Relaxed crystal structures

InGaSeS (P-3m1), relaxed in r2SCAN+rVV10:
{"group": "P-3m1", "cell": {"a": 3.807, "c": 16.26}, "sites": [["In", "2d", "1/3", "2/3", 0.1681], ["Ga", "2d", "1/3", "2/3", 0.329], ["Se", "2d", "1/3", "2/3", 0.6008], ["S", "2d", "1/3", "2/3", 0.9059]]}

Sc2Se2S (C2/m), relaxed in r2SCAN+rVV10:
{"group": "C2/m", "cell": {"a": 6.488, "b": 11.398, "c": 6.447, "beta": 107.18}, "sites": [["Sc", "2a", 0, 0, 0], ["Sc", "2d", 0, 0.5, 0.5], ["Sc", "4g", 0, 0.3372, 0], ["Se", "8j", 0.2419, 0.1649, 0.2541], ["S", "4i", 0.2723, 0, 0.7669]]}

Al2SeS2 (Cc), relaxed in r2SCAN+rVV10:
{"group": "Cc", "cell": {"a": 11.333, "b": 6.573, "c": 7.044, "beta": 121.35}, "sites": [["Al", "4a", 0.125, 0.0889, 0.375], ["Al", "4a", 0.4654, 0.0698, 0.3921], ["S", "4a", 0.001, 0.0903, -0.0065], ["S", "4a", 0.3315, 0.0789, 0.0092], ["Se", "4a", 0.6753, 0.0905, 0.0289]]}

InGaSeS (R3m), relaxed in r2SCAN+rVV10:
{"group": "R3m", "cell": {"a": 3.806, "c": 24.25}, "sites": [["In", "3a", 0, 0, 0], ["Ga", "3a", 0, 0, 0.1079], ["S", "3a", 0, 0, 0.6166], ["Se", "3a", 0, 0, 0.8212]]}
